Relaxed point defects in In2ZnGeN4 (I-4)

Each is one defect in a periodic cell, named by the atoms that it adds and removes. Nearby atoms may have rearranged, and its site needn't be the most stable one. Unless it was free, the lattice is the bulk crystal's, which may come from another functional.

N in place of one Zn atom (Ge8In16N33Zn7, charge -1), loosely relaxed in r2SCAN:
64
Lattice="-9.5088 0 0 0 -9.5088 0 -4.7544 -4.7544 9.4259" pbc="T T T"
In -9.499 -9.507 0.016
In -9.476 -4.763 0.021
In -4.708 -4.721 0.013
Ge -2.349 -2.367 0.023
Ge -7.133 -2.402 0.092
N -8.134 -8.24 1.116
N -3.45 -8.231 1.079
N -6.086 -6.027 1.111
N -1.34 -6.018 1.141
N -8.187 -3.482 1.227
N -3.355 -3.485 1.176
N -1.315 -1.259 1.156
N -6.117 -1.239 1.186
Zn -2.463 -9.543 2.258
In -4.796 -7.155 2.338
Zn -7.076 -4.75 2.347
Zn -7.129 -9.479 2.376
In -9.477 -7.127 2.355
Zn -2.346 -4.759 2.375
In -9.524 -2.363 2.412
In -4.741 -2.378 2.364
N -10.716 -8.521 3.424
N -3.64 -10.543 3.62
N -5.88 -8.483 3.645
N -8.302 -5.795 3.57
N -3.66 -5.775 3.579
N -5.85 -3.708 3.631
N -8.399 -10.472 3.656
N -10.608 -3.749 3.659
Ge -9.672 -9.52 4.623
In -2.497 -7.253 4.572
Ge -9.381 -4.745 4.669
Ge -4.739 -4.746 4.743
In -11.9 -11.897 4.766
In -7.11 -11.848 4.761
Ge -4.766 -9.537 4.756
In -7.089 -7.13 4.832
N -9.047 -7.918 5.494
N -10.397 -5.957 5.785
N -8.451 -3.63 5.847
N -10.56 -10.598 5.851
N -5.769 -10.629 5.891
N -3.748 -8.401 5.854
N -5.738 -5.836 5.889
N -3.668 -3.695 5.886
N -10.151 -7.339 5.989
In -7.193 -9.328 7.025
Zn -9.488 -11.858 7.08
Zn -4.725 -11.881 7.107
In -11.827 -9.388 7.124
Zn -4.752 -7.142 7.118
In -11.828 -4.869 7.097
In -7.134 -4.769 7.127
N -10.753 -12.938 8.275
N -5.996 -12.898 8.327
N -12.965 -10.846 8.299
N -8.218 -10.815 8.283
N -8.185 -6.115 8.344
N -5.964 -8.161 8.376
N -12.986 -6.13 8.354
N -10.816 -8.208 8.502
Ge -11.86 -11.888 9.403
Ge -7.129 -11.863 9.418
In -9.505 -4.833 9.38

N in place of one Zn atom (Ge8In16N33Zn7, charge +2, atomic moments summing to 0.8 μB), loosely relaxed in r2SCAN:
64
Lattice="-9.5088 0 0 0 -9.5088 0 -4.7544 -4.7544 9.4259" pbc="T T T"
Ge -7.152 -7.153 0.001
In -9.506 -4.767 0.031
Ge -7.161 -2.408 0.043
N -3.449 -8.314 1.03
N -1.459 -1.263 1.049
N -8.183 -8.278 1.109
N -6.122 -6.054 1.139
N -1.392 -6.032 1.106
N -3.435 -3.517 1.111
N -6.113 -1.263 1.13
N -8.229 -3.458 1.205
Zn -7.136 -9.494 2.348
Zn -2.439 -9.509 2.337
In -4.734 -7.165 2.33
In -9.517 -7.13 2.316
Zn -7.113 -4.739 2.334
Zn -2.378 -4.777 2.36
In -4.747 -2.362 2.361
In -9.581 -2.331 2.401
N -3.635 -10.54 3.626
N -5.872 -8.494 3.601
N -10.672 -8.438 3.567
N -8.375 -5.795 3.555
N -3.605 -5.806 3.616
N -5.856 -3.72 3.599
N -8.44 -10.423 3.658
N -10.645 -3.773 3.66
In -7.044 -7.059 4.646
In -7.127 -11.836 4.677
Ge -4.754 -9.506 4.734
Ge -9.626 -9.43 4.732
Ge -9.399 -4.74 4.684
Ge -4.723 -4.745 4.71
In -11.881 -11.871 4.771
In -11.89 -7.163 4.761
N -5.745 -5.856 5.832
N -8.475 -3.585 5.802
N -10.539 -10.559 5.88
N -5.826 -10.587 5.857
N -3.739 -8.395 5.857
N -3.675 -3.68 5.866
N -8.599 -7.994 6.005
N -10.21 -6.079 6.011
N -9.24 -6.901 6.748
In -7.108 -4.707 6.979
Zn -9.518 -11.872 7.065
Zn -4.761 -11.894 7.075
In -11.915 -9.479 7.139
In -7.179 -9.47 7.091
Zn -4.751 -7.13 7.071
In -11.861 -4.83 7.119
N -8.488 -6.254 7.822
N -10.788 -12.908 8.267
N -6.051 -12.938 8.284
N -13.036 -10.881 8.321
N -8.274 -10.845 8.288
N -6.006 -8.174 8.286
N -13.018 -6.132 8.325
N -10.848 -8.199 8.397
In -9.578 -4.814 9.335
Ge -7.161 -11.895 9.392
In -9.567 -9.52 9.41
Ge -7.142 -7.255 9.403
In -4.779 -4.768 9.401

N in place of one Zn atom (Ge8In16N33Zn7, charge +4, atomic moments summing to 0.7 μB), loosely relaxed in r2SCAN:
64
Lattice="-9.5088 0 0 0 -9.5088 0 -4.7544 -4.7544 9.4259" pbc="T T T"
In -9.491 -4.778 0.037
In -4.73 -4.821 0.027
Ge -2.289 -2.543 0.079
Ge -7.206 -2.344 0.099
N -3.443 -8.306 1.027
N -8.167 -8.267 1.103
N -6.116 -6.04 1.138
N -1.384 -6.025 1.106
N -3.429 -3.511 1.13
N -6.09 -1.251 1.122
N -1.413 -1.259 1.083
N -8.211 -3.466 1.207
Zn -7.133 -9.476 2.348
Zn -2.456 -9.517 2.317
In -4.732 -7.167 2.337
In -9.514 -7.135 2.309
Zn -7.095 -4.739 2.343
Zn -2.372 -4.808 2.379
In -4.753 -2.365 2.375
In -9.558 -2.344 2.421
N -10.682 -8.447 3.531
N -3.639 -10.532 3.618
N -8.423 -10.434 3.642
N -5.877 -8.496 3.603
N -8.38 -5.802 3.559
N -3.622 -5.801 3.623
N -10.645 -3.777 3.649
N -5.866 -3.72 3.611
In -7.03 -7.051 4.627
In -11.899 -11.89 4.742
In -7.119 -11.828 4.694
Ge -9.661 -9.48 4.653
Ge -4.757 -9.507 4.733
In -2.394 -7.174 4.721
Ge -9.396 -4.722 4.657
Ge -4.733 -4.742 4.721
N -3.743 -8.378 5.85
N -8.484 -3.597 5.806
N -10.531 -10.571 5.853
N -5.825 -10.573 5.866
N -5.765 -5.86 5.854
N -3.689 -3.67 5.865
N -10.219 -6.119 6.005
N -8.677 -7.938 6.057
N -9.194 -6.82 6.65
In -7.108 -4.686 6.989
Zn -9.511 -11.865 7.056
Zn -4.764 -11.888 7.076
In -11.948 -9.53 7.063
In -7.161 -9.444 7.096
Zn -4.744 -7.124 7.074
In -11.867 -4.791 7.108
N -8.629 -6.297 7.758
N -10.786 -12.883 8.253
N -6.045 -12.943 8.295
N -13.029 -10.873 8.318
N -8.249 -10.848 8.264
N -5.982 -8.165 8.303
N -12.995 -6.123 8.314
N -10.955 -8.342 8.525
In -9.591 -4.759 9.345
Ge -11.896 -11.895 9.422
Ge -7.147 -11.892 9.395
In -4.766 -4.757 9.406

N in place of one Ge atom (Ge7In16N33Zn8, charge +1), loosely relaxed in r2SCAN:
64
Lattice="-9.5088 0 0 0 -9.5088 0 -4.7544 -4.7544 9.4259" pbc="T T T"
Ge -2.364 -7.143 0.013
In -4.756 -4.754 0.033
Ge -7.148 -2.366 0.016
N -8.16 -8.251 1.091
N -6.113 -6.019 1.138
N -3.401 -3.488 1.14
N -1.355 -1.255 1.09
N -3.368 -8.271 1.159
N -1.323 -6.058 1.157
N -8.193 -3.449 1.163
N -6.144 -1.234 1.159
Zn -2.337 -9.558 2.395
Zn -7.172 -9.457 2.392
In -9.488 -7.21 2.403
In -4.751 -7.138 2.368
Zn -7.148 -4.752 2.364
Zn -2.367 -4.761 2.362
In -4.763 -2.37 2.369
In -9.54 -2.3 2.404
N -3.639 -10.526 3.602
N -5.875 -8.491 3.602
N -8.407 -5.793 3.59
N -3.618 -5.801 3.607
N -10.618 -3.718 3.591
N -5.898 -3.707 3.607
N -8.6 -10.326 3.797
N -10.427 -8.688 3.79
In -11.842 -11.843 4.686
In -7.176 -11.839 4.736
N -9.503 -9.514 4.714
Ge -4.755 -9.509 4.724
In -11.842 -7.181 4.732
In -7.181 -7.175 4.685
Ge -9.51 -4.756 4.703
Ge -4.756 -4.756 4.714
N -10.332 -10.427 5.629
N -8.69 -8.595 5.625
N -5.794 -10.614 5.836
N -3.718 -8.4 5.833
N -10.529 -5.875 5.823
N -5.804 -5.896 5.819
N -8.493 -3.635 5.822
N -3.709 -3.614 5.817
Zn -9.462 -11.847 7.031
In -11.81 -9.481 7.02
In -7.21 -9.533 7.022
Zn -9.562 -7.174 7.033
Zn -4.749 -11.873 7.06
Zn -4.76 -7.146 7.063
In -7.141 -4.761 7.056
In -11.881 -4.749 7.056
N -10.751 -12.876 8.266
N -6.025 -12.906 8.284
N -8.253 -10.862 8.331
N -12.958 -10.828 8.264
N -10.771 -8.155 8.336
N -6.061 -8.187 8.267
N -12.999 -6.11 8.288
N -8.273 -6.144 8.265
Ge -11.876 -11.872 9.412
In -4.756 -9.509 9.423
Ge -7.145 -7.146 9.413
In -9.51 -4.754 9.424
In -4.758 -4.753 9.384

N in place of one Ge atom (Ge7In16N33Zn8, charge -1), loosely relaxed in r2SCAN:
64
Lattice="-9.5088 0 0 0 -9.5088 0 -4.7544 -4.7544 9.4259" pbc="T T T"
In -9.508 -9.497 0.006
In -4.784 -9.474 0.037
Ge -7.136 -7.1 0.007
Ge -2.36 -7.13 0.013
N -8.201 -8.198 1.142
N -6.099 -6.007 1.137
N -1.302 -6.035 1.115
N -8.137 -3.509 1.119
N -3.407 -3.499 1.131
N -1.329 -1.296 1.102
N -3.38 -8.24 1.176
N -6.177 -1.228 1.167
Zn -2.472 -9.664 2.285
Zn -2.368 -4.792 2.346
In -9.511 -2.429 2.334
In -4.813 -2.409 2.346
Zn -7.224 -9.452 2.416
In -4.765 -7.119 2.403
Zn -7.145 -4.775 2.385
In -9.602 -7.221 2.521
N -3.697 -10.58 3.584
N -10.538 -9.131 3.643
N -5.893 -8.493 3.603
N -8.388 -5.784 3.602
N -3.656 -5.751 3.605
N -10.622 -3.754 3.584
N -5.931 -3.692 3.634
N -8.627 -10.495 3.748
N -9.781 -9.923 4.391
In -11.746 -7.169 4.611
Ge -4.759 -9.507 4.715
Ge -9.504 -4.77 4.723
Ge -4.773 -4.735 4.729
In -2.399 -2.414 4.671
In -7.192 -11.828 4.784
In -7.174 -7.156 4.789
N -10.368 -10.584 5.546
N -3.674 -8.377 5.776
N -3.736 -3.618 5.848
N -5.78 -10.601 5.855
N -8.461 -8.287 5.942
N -5.756 -5.859 5.855
N -10.537 -5.84 5.867
N -8.479 -3.659 5.853
In -11.734 -9.461 6.932
Zn -9.459 -11.872 7.033
In -7.182 -9.454 7.047
Zn -4.724 -7.149 7.048
Zn -4.745 -11.854 7.072
Zn -9.46 -7.088 7.088
In -7.124 -4.776 7.087
In -11.889 -4.748 7.066
N -12.904 -10.811 8.221
N -10.77 -12.871 8.293
N -6.006 -12.902 8.304
N -8.241 -10.873 8.316
N -5.982 -8.162 8.319
N -10.755 -8.136 8.316
N -13.002 -6.094 8.309
N -8.247 -6.05 8.389
In -14.225 -9.536 9.393
In -9.506 -9.513 9.419
Ge -7.123 -7.154 9.417
Ge -11.894 -7.129 9.423

N in place of one Ge atom (Ge7In16N33Zn8, charge -2, atomic moments summing to 0.7 μB), loosely relaxed in r2SCAN:
64
Lattice="-9.5088 0 0 0 -9.5088 0 -4.7544 -4.7544 9.4259" pbc="T T T"
In -9.511 -9.499 0.009
In -4.787 -9.475 0.043
Ge -7.134 -7.103 0.004
Ge -2.364 -7.132 0.009
N -8.194 -8.204 1.139
N -6.1 -6.011 1.137
N -1.307 -6.04 1.116
N -8.142 -3.513 1.117
N -3.407 -3.5 1.131
N -1.333 -1.296 1.107
N -3.378 -8.243 1.173
N -6.182 -1.234 1.169
Zn -2.451 -9.643 2.302
Zn -2.371 -4.796 2.346
In -9.51 -2.423 2.337
In -4.812 -2.407 2.348
Zn -7.226 -9.462 2.419
In -4.76 -7.122 2.402
Zn -7.146 -4.777 2.381
In -9.595 -7.226 2.51
N -3.695 -10.576 3.582
N -5.893 -8.494 3.601
N -8.39 -5.788 3.6
N -3.657 -5.753 3.608
N -10.623 -3.758 3.58
N -5.933 -3.697 3.63
N -8.625 -10.49 3.742
N -10.518 -9.093 3.656
N -9.765 -9.904 4.4
In -11.754 -7.177 4.618
Ge -4.76 -9.508 4.714
Ge -9.508 -4.772 4.719
Ge -4.775 -4.736 4.727
In -2.398 -2.41 4.669
In -7.191 -11.827 4.777
In -7.169 -7.154 4.787
N -10.367 -10.582 5.535
N -3.677 -8.385 5.785
N -8.481 -3.66 5.849
N -3.739 -3.62 5.846
N -5.78 -10.601 5.857
N -8.454 -8.275 5.948
N -5.757 -5.858 5.856
N -10.538 -5.844 5.864
In -11.731 -9.473 6.935
Zn -9.467 -11.866 7.023
In -7.179 -9.45 7.049
Zn -4.727 -7.15 7.049
Zn -4.745 -11.855 7.07
Zn -9.462 -7.085 7.094
In -7.127 -4.774 7.086
In -11.891 -4.747 7.064
N -12.908 -10.816 8.224
N -10.768 -12.874 8.29
N -6.005 -12.903 8.303
N -8.242 -10.873 8.309
N -5.981 -8.161 8.323
N -10.756 -8.135 8.316
N -13.005 -6.096 8.307
N -8.247 -6.049 8.391
In -14.23 -9.54 9.393
In -9.508 -9.515 9.417
Ge -7.124 -7.151 9.42
Ge -11.898 -7.132 9.423

N in place of one Ge atom (Ge7In16N33Zn8, charge +2, atomic moments summing to 0.7 μB), loosely relaxed in r2SCAN:
64
Lattice="-9.5088 0 0 0 -9.5088 0 -4.7544 -4.7544 9.4259" pbc="T T T"
In -4.776 -9.497 0.024
Ge -2.365 -7.157 0.02
In -9.468 -4.804 0.014
In -4.751 -4.762 0.005
Ge -7.144 -2.387 0.004
Ge -2.38 -2.393 0.013
N -8.157 -8.257 1.065
N -6.113 -6.02 1.118
N -3.401 -3.507 1.14
N -1.348 -1.253 1.125
N -3.402 -8.249 1.16
N -1.317 -6.08 1.169
N -8.142 -3.5 1.152
N -6.152 -1.255 1.156
Zn -2.455 -9.586 2.3
Zn -7.164 -9.451 2.338
Zn -2.38 -4.794 2.349
In -9.555 -2.432 2.302
In -9.465 -7.234 2.384
In -4.779 -7.13 2.368
Zn -7.134 -4.786 2.375
In -4.786 -2.405 2.353
N -3.642 -10.546 3.59
N -5.908 -8.514 3.589
N -8.412 -5.83 3.591
N -3.634 -5.802 3.604
N -10.618 -3.741 3.591
N -5.912 -3.718 3.616
N -8.729 -10.368 3.734
N -10.464 -8.768 3.753
N -9.827 -9.82 4.367
In -7.212 -11.864 4.745
Ge -4.781 -9.535 4.705
In -11.895 -7.177 4.748
In -7.094 -7.112 4.73
Ge -9.518 -4.797 4.705
Ge -4.756 -4.747 4.725
In -2.411 -2.429 4.65
N -10.36 -10.43 5.476
N -5.812 -10.648 5.812
N -3.751 -8.422 5.818
N -10.557 -5.902 5.816
N -8.504 -3.672 5.821
N -3.716 -3.625 5.837
N -5.749 -5.859 5.858
N -8.287 -8.15 6.124
In -11.824 -9.476 6.992
Zn -9.417 -11.926 7.073
Zn -4.758 -11.887 7.061
In -7.078 -9.534 7.128
Zn -4.754 -7.151 7.086
Zn -9.542 -7.076 7.142
In -11.888 -4.765 7.064
In -7.129 -4.767 7.077
N -12.943 -10.841 8.233
N -10.752 -12.891 8.26
N -6.018 -12.907 8.297
N -8.238 -10.875 8.324
N -10.776 -8.168 8.313
N -12.992 -6.119 8.297
N -5.974 -8.171 8.367
N -8.247 -6.079 8.353
Ge -11.869 -11.875 9.394
In -4.759 -4.768 9.382

N in place of one In atom (Ge8In15N33Zn8, charge +2), loosely relaxed in r2SCAN:
64
Lattice="-9.5088 0 0 0 -9.5088 0 -4.7544 -4.7544 9.4259" pbc="T T T"
Ge -7.233 -7.013 0.034
In -4.775 -4.764 0.047
Ge -7.146 -2.387 0.04
Ge -2.385 -2.421 0.023
In -9.484 -4.829 0.149
N -3.464 -8.274 1.113
N -1.368 -1.289 1.149
N -6.175 -6.009 1.17
N -8.158 -3.494 1.166
N -3.38 -3.547 1.169
N -6.162 -1.223 1.164
N -8.67 -8.044 1.406
N -1.029 -6.501 1.388
N -9.809 -7.52 1.985
Zn -2.452 -9.546 2.259
Zn -7.177 -9.509 2.438
In -4.793 -7.13 2.359
Zn -7.179 -4.745 2.446
In -9.518 -2.404 2.383
In -4.756 -2.362 2.381
Zn -2.377 -4.721 2.483
N -10.367 -8.151 3.065
N -8.374 -10.587 3.605
N -3.6 -10.485 3.586
N -5.898 -8.471 3.584
N -3.665 -5.779 3.564
N -8.405 -5.724 3.614
N -10.626 -3.717 3.635
N -5.848 -3.706 3.622
In -11.791 -7.061 4.57
In -7.188 -7.07 4.627
In -11.886 -11.863 4.725
Ge -9.366 -9.524 4.717
Ge -4.747 -9.469 4.696
Ge -9.474 -4.765 4.724
Ge -4.753 -4.759 4.734
In -7.115 -2.413 4.774
N -3.651 -8.325 5.736
N -5.756 -10.593 5.831
N -10.538 -10.527 5.791
N -8.462 -8.367 5.833
N -10.533 -5.886 5.842
N -5.766 -5.896 5.848
N -3.72 -3.628 5.837
N -8.534 -3.597 5.924
Zn -4.757 -11.884 7.049
In -7.161 -4.812 7.04
Zn -9.538 -11.852 7.131
In -7.096 -9.502 7.087
In -11.903 -9.437 7.062
Zn -4.734 -7.156 7.063
Zn -9.523 -7.145 7.082
In -11.902 -4.769 7.057
N -6.01 -12.954 8.28
N -13.054 -10.811 8.289
N -12.998 -6.101 8.337
N -8.256 -6.134 8.337
N -10.9 -12.888 8.397
N -8.185 -10.848 8.398
N -10.771 -8.156 8.351
N -5.974 -8.226 8.393
Ge -7.142 -12.028 9.417
In -9.572 -4.779 9.408
In -4.831 -4.841 9.384

N in place of one In atom (Ge8In15N33Zn8, charge -2), loosely relaxed in r2SCAN:
64
Lattice="-9.5088 0 0 0 -9.5088 0 -4.7544 -4.7544 9.4259" pbc="T T T"
In -9.486 -4.754 0.02
Ge -2.462 -2.422 0.038
Ge -7.055 -2.343 0.096
N -8.717 -0.275 0.378
N -8.09 -8.611 0.89
N -3.441 -8.189 1.1
N -6.236 -6.102 1.105
N -1.337 -6.035 1.102
N -3.513 -3.632 1.079
N -8.146 -3.453 1.134
N -5.982 -1.273 1.199
N -1.708 -1.406 1.304
In -9.492 -7.326 2.161
In -9.526 -2.161 2.182
Zn -2.442 -9.461 2.335
In -4.782 -7.102 2.339
Zn -2.347 -4.756 2.332
Zn -7.027 -9.574 2.434
Zn -7.191 -4.765 2.36
In -4.645 -2.406 2.409
N -8.464 -5.874 3.503
N -10.578 -3.691 3.518
N -8.376 -10.524 3.602
N -10.619 -8.488 3.566
N -5.882 -8.422 3.622
N -3.648 -5.772 3.576
N -5.881 -3.752 3.576
N -3.666 -10.467 3.668
Ge -9.531 -4.773 4.643
In -11.841 -2.356 4.646
Ge -9.494 -9.492 4.701
In -7.163 -7.079 4.729
In -2.382 -7.131 4.675
Ge -4.754 -4.749 4.713
In -7.143 -2.403 4.714
Ge -4.787 -9.456 4.766
N -10.522 -10.604 5.818
N -5.824 -10.59 5.834
N -8.497 -8.369 5.836
N -10.585 -5.855 5.814
N -8.467 -3.715 5.79
N -3.728 -3.592 5.789
N -3.759 -8.304 5.898
N -5.773 -5.848 5.859
Zn -9.456 -11.898 6.992
In -11.909 -9.508 7.035
Zn -9.542 -7.109 7.043
Zn -4.799 -11.898 7.067
In -7.149 -9.483 7.093
In -11.934 -4.717 7.057
Zn -4.792 -7.021 7.18
In -7.078 -4.738 7.171
N -10.701 -12.918 8.218
N -6.081 -12.792 8.235
N -13.006 -10.87 8.272
N -8.315 -10.812 8.283
N -10.842 -8.108 8.276
N -6.007 -8.137 8.341
N -8.281 -6.144 8.28
N -12.936 -5.727 8.721
Ge -11.892 -11.976 9.304
Ge -7.145 -11.867 9.366
In -9.637 -9.558 9.396
In -9.48 -4.754 9.411

N in place of one In atom (Ge8In15N33Zn8, charge +3, atomic moments summing to 0.7 μB), loosely relaxed in r2SCAN:
64
Lattice="-9.5088 0 0 0 -9.5088 0 -4.7544 -4.7544 9.4259" pbc="T T T"
Ge -7.227 -7.015 0.01
In -4.771 -4.765 0.037
Ge -7.15 -2.391 0.031
Ge -2.389 -2.416 0.025
In -9.491 -4.825 0.109
N -3.455 -8.274 1.116
N -1.37 -1.284 1.15
N -6.176 -6.018 1.158
N -8.172 -3.5 1.152
N -3.387 -3.544 1.168
N -6.169 -1.229 1.157
N -8.654 -8.034 1.42
N -1.013 -6.494 1.394
N -9.798 -7.515 1.99
Zn -2.458 -9.551 2.26
In -4.791 -7.136 2.347
Zn -7.184 -9.514 2.423
Zn -7.142 -4.722 2.377
In -9.519 -2.397 2.371
In -4.77 -2.367 2.374
Zn -2.397 -4.715 2.479
N -10.345 -8.123 3.091
N -8.378 -10.587 3.597
N -3.609 -10.5 3.579
N -5.892 -8.487 3.569
N -3.678 -5.777 3.559
N -10.625 -3.723 3.624
N -5.882 -3.723 3.619
N -8.267 -5.613 3.739
In -2.313 -7.069 4.568
In -2.389 -11.862 4.723
Ge -9.375 -9.53 4.706
Ge -4.745 -9.482 4.692
In -7.122 -7.147 4.698
Ge -4.761 -4.763 4.729
In -7.113 -11.9 4.769
Ge -9.537 -4.706 4.79
N -3.66 -8.331 5.734
N -5.76 -10.593 5.83
N -10.537 -10.539 5.785
N -8.475 -8.373 5.832
N -10.54 -5.898 5.834
N -3.728 -3.635 5.826
N -5.776 -5.893 5.851
N -8.517 -3.598 5.922
Zn -4.759 -11.887 7.043
Zn -9.543 -11.845 7.138
In -7.101 -9.512 7.093
In -11.902 -9.441 7.053
Zn -4.736 -7.167 7.067
Zn -9.525 -7.149 7.091
In -11.919 -4.772 7.061
In -7.153 -4.806 7.07
N -5.998 -12.949 8.289
N -13.054 -10.816 8.273
N -10.775 -8.162 8.346
N -13.007 -6.108 8.332
N -8.261 -6.134 8.337
N -10.894 -12.896 8.385
N -8.187 -10.858 8.396
N -5.987 -8.219 8.384
Ge -7.135 -12.026 9.424
In -9.572 -4.78 9.413
In -4.824 -4.839 9.392

N in place of one In atom (Ge8In15N33Zn8, charge +1, atomic moments summing to 0.8 μB), loosely relaxed in r2SCAN:
64
Lattice="-9.5088 0 0 0 -9.5088 0 -4.7544 -4.7544 9.4259" pbc="T T T"
Ge -2.353 -7.268 0.027
In -4.778 -4.779 0.046
Ge -7.15 -2.389 0.033
Ge -2.386 -2.429 0.016
Ge -7.268 -7.042 0.086
In -9.503 -4.84 0.166
N -3.468 -8.283 1.109
N -1.376 -1.308 1.134
N -6.17 -6.012 1.176
N -3.379 -3.56 1.166
N -8.16 -3.495 1.162
N -6.163 -1.224 1.156
N -8.634 -8.08 1.374
N -1.05 -6.483 1.393
N -9.742 -7.45 2.063
Zn -2.401 -9.517 2.277
Zn -7.199 -9.48 2.409
In -4.783 -7.137 2.359
Zn -7.174 -4.745 2.438
In -9.52 -2.397 2.378
In -4.752 -2.361 2.371
Zn -2.348 -4.758 2.463
N -10.403 -8.228 3.084
N -8.382 -10.57 3.593
N -3.602 -10.487 3.576
N -5.898 -8.474 3.584
N -3.655 -5.784 3.571
N -8.397 -5.716 3.625
N -10.627 -3.715 3.634
N -5.849 -3.704 3.621
Ge -9.403 -9.451 4.644
In -11.771 -7.082 4.564
In -7.179 -7.072 4.633
In -11.882 -11.855 4.721
Ge -4.745 -9.474 4.692
Ge -9.481 -4.757 4.729
Ge -4.748 -4.759 4.731
In -7.128 -11.905 4.759
N -3.651 -8.333 5.739
N -5.757 -10.597 5.828
N -10.533 -10.498 5.764
N -8.462 -8.365 5.823
N -10.538 -5.874 5.848
N -5.765 -5.893 5.847
N -3.718 -3.623 5.834
N -8.538 -3.59 5.921
In -7.16 -4.803 7.047
Zn -4.763 -11.887 7.061
Zn -9.541 -11.835 7.131
In -11.909 -9.457 7.069
In -7.114 -9.51 7.078
Zn -4.736 -7.164 7.065
Zn -9.523 -7.147 7.077
In -11.912 -4.765 7.069
N -6.016 -12.962 8.273
N -13.057 -10.82 8.31
N -10.772 -8.163 8.347
N -13.009 -6.109 8.335
N -8.26 -6.141 8.33
N -10.915 -12.881 8.409
N -8.18 -10.859 8.401
N -5.98 -8.239 8.383
In -9.567 -4.772 9.406
In -4.821 -4.818 9.417

N in place of one In atom (Ge8In15N33Zn8, charge -1, atomic moments summing to 0.7 μB), loosely relaxed in r2SCAN:
64
Lattice="-9.5088 0 0 0 -9.5088 0 -4.7544 -4.7544 9.4259" pbc="T T T"
In -9.487 -4.754 0.017
Ge -2.447 -2.409 0.033
Ge -7.074 -2.341 0.108
N -8.634 -0.274 0.423
N -8.116 -8.534 0.874
N -3.439 -8.191 1.106
N -6.236 -6.089 1.101
N -1.329 -6.036 1.105
N -3.496 -3.613 1.084
N -8.16 -3.453 1.139
N -1.638 -1.36 1.242
N -5.992 -1.269 1.198
In -9.509 -7.32 2.188
In -9.545 -2.194 2.219
Zn -2.43 -9.477 2.321
In -4.787 -7.103 2.33
Zn -2.351 -4.759 2.332
Zn -7.039 -9.58 2.439
Zn -7.194 -4.763 2.362
In -4.657 -2.407 2.402
N -8.466 -5.873 3.507
N -10.594 -3.7 3.535
N -8.385 -10.527 3.606
N -10.627 -8.498 3.572
N -5.883 -8.427 3.615
N -3.654 -5.776 3.572
N -5.882 -3.751 3.574
N -3.659 -10.481 3.654
Ge -9.5 -9.496 4.708
Ge -4.786 -9.471 4.749
In -7.172 -7.09 4.723
In -2.383 -7.13 4.665
Ge -9.535 -4.775 4.653
Ge -4.757 -4.752 4.707
In -11.849 -2.36 4.663
In -7.144 -2.405 4.714
N -10.53 -10.605 5.829
N -5.82 -10.596 5.832
N -8.501 -8.371 5.841
N -10.593 -5.859 5.819
N -5.785 -5.85 5.845
N -8.466 -3.716 5.794
N -3.734 -3.602 5.793
N -3.757 -8.316 5.876
Zn -9.45 -11.897 6.998
In -11.907 -9.493 7.037
Zn -9.545 -7.105 7.05
Zn -4.803 -11.901 7.073
In -7.155 -9.498 7.09
Zn -4.856 -7.088 7.111
In -11.923 -4.701 7.057
In -7.075 -4.734 7.172
N -10.692 -12.915 8.224
N -6.055 -12.818 8.263
N -13.002 -10.858 8.262
N -8.311 -10.816 8.295
N -6.012 -8.151 8.335
N -10.855 -8.094 8.287
N -8.276 -6.144 8.275
N -12.918 -5.7 8.717
Ge -11.875 -11.95 9.285
Ge -7.137 -11.875 9.373
In -9.626 -9.541 9.402
In -9.472 -4.758 9.413

Zn in place of one N atom (Ge8In16N31Zn9, charge +1), loosely relaxed in r2SCAN:
64
Lattice="-9.5088 0 0 0 -9.5088 0 -4.7544 -4.7544 9.4259" pbc="T T T"
In -9.486 -4.769 0.013
Ge -2.433 -2.428 0.018
Ge -7.188 -2.339 0.017
In -0.417 -9.506 0.071
Zn -7.6 -9.06 0.812
N -3.407 -8.211 1.111
N -1.341 -6.031 1.106
N -6.044 -5.906 1.081
N -8.175 -3.453 1.134
N -3.462 -3.514 1.135
N -6.193 -1.119 1.145
N -1.528 -1.351 1.22
In -9.529 -7.34 2.231
In -4.768 -7.084 2.325
Zn -7.145 -4.752 2.333
Zn -2.379 -4.772 2.346
Zn -2.452 -9.487 2.407
In -9.538 -2.358 2.364
In -4.749 -2.364 2.374
Zn -6.919 -9.793 2.933
N -8.443 -5.863 3.463
N -3.675 -10.516 3.637
N -10.671 -8.505 3.63
N -3.649 -5.775 3.584
N -10.65 -3.728 3.57
N -5.878 -3.729 3.576
N -8.438 -10.621 3.721
N -5.811 -8.42 3.664
Ge -9.536 -4.803 4.625
In -11.881 -11.878 4.715
In -7.163 -7.082 4.699
In -2.388 -7.111 4.692
Ge -4.748 -4.75 4.703
Ge -9.541 -9.485 4.755
Ge -4.713 -9.47 4.8
In -7.092 -2.457 4.807
N -10.56 -10.597 5.847
N -8.488 -8.36 5.832
N -10.549 -5.868 5.799
N -5.785 -5.857 5.826
N -8.491 -3.72 5.759
N -3.741 -3.621 5.82
N -5.773 -10.605 5.859
N -3.722 -8.317 5.897
Zn -9.415 -11.843 6.939
Zn -9.537 -7.097 7.042
In -7.184 -4.798 7.036
In -11.864 -4.706 7.029
Zn -4.732 -11.887 7.089
In -11.884 -9.465 7.078
In -7.104 -9.446 7.059
Zn -4.763 -7.046 7.121
N -10.606 -12.864 8.116
N -6.124 -12.867 8.223
N -12.961 -10.848 8.296
N -8.254 -10.788 8.256
N -10.818 -8.054 8.306
N -5.994 -8.131 8.338
N -8.267 -6.132 8.311
N -13.03 -5.9 8.433
Ge -11.693 -11.821 9.317
In -9.462 -14.208 9.366
Ge -7.178 -11.822 9.392
In -9.518 -9.437 9.36
